Relaxed structures: Fm-3m VN(100) on P-3m1 BaMg2Bi2(0001)

12 cells of VN(100) on 5 of BaMg2Bi2(0001), with [001] along [1-100]; the film is strained by +2.7% and −1.2% in the plane and −0.1% along its normal. The learned potential PET-MAD placed the film on the substrate, for up to three pairs of terminations. DFT then relaxed up to 6 Å on each side of the interface, with the rest of the substrate held and the rest of the film rigid, and the same atoms of each slab alone.

The interface (15 Ba, 30 Bi, 30 Mg, 72 N and 72 V atoms), relaxed in r2SCAN+rVV10:
219
Lattice="0 8.4186 0 -12.1512 -4.2093 0 0 0 50.4" pbc="T T F"
Mg -9.724 -2.804 7.691
Mg -7.294 1.406 7.691
Mg -2.433 1.406 7.691
Mg -4.864 5.615 7.691
Mg -0.003 5.615 7.691
Bi -7.291 -1.402 8.243
Bi -9.722 2.807 8.243
Bi -4.861 2.807 8.243
Bi -0.001 2.807 8.243
Bi -2.431 7.017 8.243
Ba -12.149 -4.205 10.544
Ba -9.718 0.004 10.544
Ba -4.858 0.004 10.544
Ba -7.288 4.213 10.544
Ba -2.428 4.213 10.544
Bi -9.721 -2.806 12.747
Bi -7.291 1.403 12.747
Bi -2.43 1.403 12.747
Bi -4.861 5.612 12.747
Bi 0 5.612 12.747
Mg -7.291 -1.403 13.679
Mg -9.721 2.806 13.679
Mg -4.861 2.806 13.679
Mg 0 2.806 13.679
Mg -2.43 7.016 13.679
Mg -9.721 -2.806 15.693
Mg -7.291 1.403 15.693
Mg -2.43 1.403 15.693
Mg -4.861 5.612 15.693
Mg 0 5.612 15.693
Bi -7.291 -1.403 16.625
Bi -9.721 2.806 16.625
Bi -4.861 2.806 16.625
Bi 0 2.806 16.625
Bi -2.43 7.016 16.625
Ba -9.721 0 18.81
Ba -4.861 0 18.81
Ba 0 0 18.81
Ba -7.291 4.209 18.81
Ba -2.43 4.209 18.81
Bi -9.721 -2.806 20.995
Bi -7.291 1.403 20.995
Bi -2.43 1.403 20.995
Bi -4.861 5.612 20.995
Bi 0 5.612 20.995
Mg -7.291 -1.403 21.927
Mg -9.721 2.806 21.927
Mg -4.861 2.806 21.927
Mg 0 2.806 21.927
Mg -2.43 7.016 21.927
Mg -9.721 -2.806 23.941
Mg -7.291 1.403 23.941
Mg -2.43 1.403 23.941
Mg -4.861 5.612 23.941
Mg 0 5.612 23.941
Bi -7.291 -1.403 24.873
Bi -9.721 2.806 24.873
Bi -4.861 2.806 24.873
Bi 0 2.806 24.873
Bi -2.43 7.016 24.873
Ba -7.292 4.156 27.007
Ba -9.734 0.066 27.061
Ba -4.85 0.067 27.062
Ba -2.409 4.173 27.089
Ba -0.027 8.383 27.09
Bi -9.659 -2.744 29.033
Bi -4.925 5.682 29.037
Bi -7.296 1.347 29.436
Bi -2.409 1.348 29.465
Bi -0.027 5.557 29.454
Mg -7.294 -1.586 30.135
Mg -9.728 3.057 30.096
Mg -4.871 3.06 30.081
Mg -11.963 -1.569 30.182
Mg -2.615 6.837 30.199
N -11.397 -2.181 32.197
N -7.286 -2.2 32.158
N -9.32 3.986 32.17
N -5.242 3.974 32.169
N -3.167 6.214 32.21
V -9.382 -2.395 32.391
N -1.196 -0.185 32.361
N -9.32 -0.125 32.39
N -5.24 -0.123 32.4
N -3.302 2.039 32.424
N -11.239 2.057 32.396
N -7.283 2.058 32.437
N -1.221 4.027 32.362
V -5.198 6.004 32.391
V -11.38 0.079 32.548
V -7.274 0.089 32.528
V -1.323 1.851 32.51
V -11.357 4.197 32.547
V -7.286 4.179 32.483
V -1.048 6.053 32.505
V -3.189 0.067 32.554
V -9.226 1.87 32.608
V -5.335 1.879 32.616
V -3.211 4.178 32.552
V -7.277 -2.453 34.17
V -11.283 -2.411 34.249
V -3.277 5.986 34.249
V -9.283 4.129 34.278
V -5.259 4.122 34.294
N -9.281 -2.251 34.384
V -9.237 -0.15 34.442
V -1.269 -0.087 34.416
V -7.282 1.744 34.419
V -11.392 1.775 34.404
V -3.163 1.76 34.42
N -7.276 3.947 34.412
N -11.333 3.975 34.446
V -1.158 4.118 34.418
N -5.277 6.162 34.382
N -11.293 -0.268 34.468
N -7.277 -0.311 34.465
N -3.272 -0.287 34.468
V -5.318 -0.165 34.459
N -5.239 1.948 34.505
N -9.324 1.96 34.498
N -1.158 1.981 34.471
N -3.228 3.953 34.46
N -1.248 6.19 34.465
N -11.251 -2.32 36.423
N -7.283 -2.302 36.401
N -9.26 4.147 36.406
N -5.325 4.146 36.411
N -3.304 6.094 36.428
V -9.232 -2.093 36.528
V -11.438 -0.286 36.506
V -7.271 -0.256 36.503
V -3.11 -0.284 36.498
N -9.331 -0.079 36.495
N -5.221 -0.083 36.504
N -1.121 -0.073 36.474
N -11.38 1.895 36.478
N -7.276 1.914 36.486
N -3.167 1.885 36.482
V -1.06 2.12 36.539
V -11.187 3.942 36.528
V -3.379 3.929 36.526
V -7.308 3.981 36.538
N -1.282 4.135 36.476
V -5.333 6.313 36.524
V -1.339 6.326 36.537
V -9.362 2.133 36.551
V -5.173 2.14 36.552
V -11.332 -2.319 38.494
N -9.307 -2.319 38.494
V -7.282 -2.319 38.494
N -11.332 -0.214 38.494
V -9.307 -0.214 38.494
N -7.282 -0.214 38.494
V -5.257 -0.214 38.494
N -3.231 -0.214 38.494
V -1.206 -0.214 38.494
V -11.332 1.89 38.494
N -9.307 1.89 38.494
V -7.282 1.89 38.494
N -5.257 1.89 38.494
V -3.231 1.89 38.494
N -1.206 1.89 38.494
N -11.332 3.995 38.494
V -9.307 3.995 38.494
N -7.282 3.995 38.494
V -5.257 3.995 38.494
N -3.231 3.995 38.494
V -1.206 3.995 38.494
N -5.257 6.1 38.494
V -3.231 6.1 38.494
N -1.206 6.1 38.494
N -11.328 -2.315 40.522
N -7.277 -2.315 40.522
N -9.303 -0.21 40.522
N -5.252 -0.211 40.522
N -1.202 -0.211 40.522
N -11.328 1.894 40.522
N -7.277 1.894 40.522
N -3.227 1.894 40.522
N -9.303 3.999 40.522
N -5.252 3.999 40.522
N -1.202 3.999 40.522
N -3.227 6.103 40.522
V -9.305 -2.316 40.621
V -11.33 -0.211 40.621
V -7.279 -0.211 40.621
V -3.229 -0.211 40.621
V -9.305 1.894 40.621
V -5.254 1.894 40.621
V -1.204 1.894 40.621
V -11.33 3.998 40.621
V -7.279 3.998 40.621
V -3.229 3.998 40.621
V -5.254 6.103 40.621
V -1.204 6.103 40.621
V -11.332 -2.322 42.423
V -7.282 -2.322 42.423
V -9.307 -0.218 42.423
V -5.257 -0.218 42.423
V -1.206 -0.218 42.423
V -11.332 1.887 42.423
V -7.282 1.887 42.423
V -3.232 1.887 42.423
V -9.307 3.992 42.423
V -5.257 3.992 42.423
V -1.206 3.992 42.423
V -3.232 6.096 42.423
N -9.303 -2.318 42.662
N -11.328 -0.214 42.662
N -7.278 -0.214 42.662
N -3.228 -0.214 42.662
N -9.303 1.891 42.662
N -5.253 1.891 42.662
N -1.202 1.891 42.662
N -11.328 3.996 42.662
N -7.278 3.996 42.662
N -3.228 3.996 42.662
N -5.253 6.1 42.662
N -1.202 6.1 42.662

The strained slab of Fm-3m VN(100) alone (72 N and 72 V atoms), relaxed in r2SCAN+rVV10:
144
Lattice="0 8.4186 0 -12.1512 -4.2093 0 0 0 24" pbc="T T F"
N -11.362 1.888 6.739
N -9.356 3.943 6.734
N -11.345 -2.374 6.82
N -1.255 -0.264 6.77
N -7.281 1.893 6.774
N -3.234 1.894 6.75
N -5.281 3.953 6.79
N -1.198 3.958 6.832
N -7.311 -2.406 6.858
N -9.306 -0.209 6.869
N -5.266 -0.216 6.917
N -3.272 6.03 6.862
V -9.321 -2.533 7.043
V -11.427 3.923 7.036
V -11.333 -0.064 7.071
V -3.226 -0.082 7.081
V -7.288 -0.027 7.089
V -1.206 1.821 7.05
V -9.35 1.957 7.057
V -5.214 1.996 7.072
V -7.346 3.909 7.073
V -3.215 3.958 7.093
V -5.262 5.883 7.075
V -1.239 6.039 7.073
V -11.329 -2.506 8.865
V -7.353 -2.521 8.916
V -9.301 -0.163 8.915
V -1.232 -0.155 8.87
V -11.373 1.691 8.864
V -7.29 1.679 8.886
V -3.208 1.686 8.868
N -11.344 3.867 8.928
V -9.29 4.075 8.851
V -5.21 4.065 8.921
V -1.157 4.069 8.924
V -3.302 5.906 8.945
N -9.338 -2.3 8.962
N -7.32 -0.364 8.995
N -11.314 -0.343 8.98
N -3.268 -0.346 8.977
V -5.334 -0.205 8.982
N -9.334 1.922 8.954
N -5.251 1.899 8.97
N -1.196 1.902 8.957
N -7.265 3.845 8.956
N -3.191 3.849 8.98
N -5.316 6.109 8.985
N -1.25 6.121 8.979
N -9.359 4.038 10.939
N -11.342 -2.404 10.962
N -7.379 -2.408 10.985
V -7.18 -0.37 11.046
N -9.291 -0.166 11
N -1.142 -0.17 10.955
N -5.184 -0.143 11.007
N -11.358 1.797 10.961
N -7.249 1.807 10.974
N -3.169 1.792 10.965
V -3.358 3.84 11.024
V -7.409 3.862 11.024
N -1.251 4.031 10.99
N -5.347 4.062 10.968
N -3.312 6 10.996
V -9.405 -2.171 11.079
V -3.094 -0.391 11.057
V -11.353 -0.349 11.053
V -9.284 2.004 11.056
V -1.128 2.015 11.072
V -5.138 2.052 11.075
V -11.303 3.8 11.06
V -1.305 6.228 11.064
V -5.407 6.253 11.06
V -11.345 -2.389 13.016
N -9.319 -2.389 13.016
V -7.294 -2.389 13.016
N -11.345 -0.284 13.016
V -9.319 -0.284 13.016
N -7.294 -0.284 13.016
V -5.269 -0.284 13.016
N -3.244 -0.284 13.016
V -1.218 -0.284 13.016
V -11.345 1.82 13.016
N -9.319 1.82 13.016
V -7.294 1.82 13.016
N -5.269 1.82 13.016
V -3.244 1.82 13.016
N -1.218 1.82 13.016
N -11.345 3.925 13.016
V -9.319 3.925 13.016
N -7.294 3.925 13.016
V -5.269 3.925 13.016
N -3.244 3.925 13.016
V -1.218 3.925 13.016
N -5.269 6.03 13.016
V -3.244 6.03 13.016
N -1.218 6.03 13.016
N -11.34 -2.385 15.044
N -7.29 -2.385 15.044
N -9.315 -0.28 15.044
N -5.265 -0.28 15.044
N -1.214 -0.28 15.044
N -11.34 1.824 15.044
N -7.29 1.824 15.044
N -3.239 1.824 15.044
N -9.315 3.929 15.044
N -5.265 3.929 15.044
N -1.214 3.929 15.044
N -3.239 6.034 15.044
V -9.317 -2.385 15.143
V -11.342 -0.281 15.143
V -7.292 -0.281 15.143
V -3.241 -0.281 15.143
V -9.317 1.824 15.143
V -5.267 1.824 15.143
V -1.216 1.824 15.143
V -11.342 3.929 15.143
V -7.292 3.929 15.143
V -3.241 3.929 15.143
V -5.267 6.033 15.143
V -1.216 6.033 15.143
V -11.345 -2.392 16.945
V -7.294 -2.392 16.945
V -9.319 -0.288 16.945
V -5.269 -0.288 16.945
V -1.219 -0.288 16.945
V -11.345 1.817 16.945
V -7.294 1.817 16.945
V -3.244 1.817 16.945
V -9.319 3.922 16.945
V -5.269 3.922 16.945
V -1.219 3.922 16.945
V -3.244 6.026 16.945
N -9.316 -2.388 17.184
N -11.341 -0.283 17.184
N -7.29 -0.283 17.184
N -3.24 -0.284 17.184
N -9.316 1.821 17.184
N -5.265 1.821 17.184
N -1.215 1.821 17.184
N -11.341 3.926 17.184
N -7.29 3.926 17.184
N -3.24 3.926 17.184
N -5.265 6.03 17.184
N -1.215 6.03 17.184
